Relaxed crystal structures

SrLaF4 (P4/mmm), relaxed in r2SCAN:
{"group": "P4/mmm", "cell": {"a": 4.007, "c": 6.163}, "sites": [["La", "1a", 0, 0, 0], ["Sr", "1d", 0.5, 0.5, 0.5], ["F", "4i", 0, 0.5, 0.2649]]}

PbPtF4 (I4/mcm), relaxed in r2SCAN:
{"group": "I4/mcm", "cell": {"a": 6.004, "c": 10.61}, "sites": [["Pb", "4a", 0, 0, 0.25], ["Pt", "4d", 0, 0.5, 0], ["F", "16l", 0.1634, 0.6634, 0.1346]]}

PbHgF4 (I41/amd), relaxed in r2SCAN:
{"group": "I4_1/amd", "origin": 2, "cell": {"a": 5.744, "c": 11.37}, "sites": [["Hg", "4a", 0, 0.75, 0.125], ["Pb", "4b", 0, 0.25, 0.375], ["F", "16f", 0.2357, 0, 0]]}

CaPbF4 (I41/amd), relaxed in r2SCAN:
{"group": "I4_1/amd", "origin": 2, "cell": {"a": 5.715, "c": 11.258}, "sites": [["Ca", "4a", 0, 0.75, 0.125], ["Pb", "4b", 0, 0.25, 0.375], ["F", "16f", 0.2296, 0, 0]]}
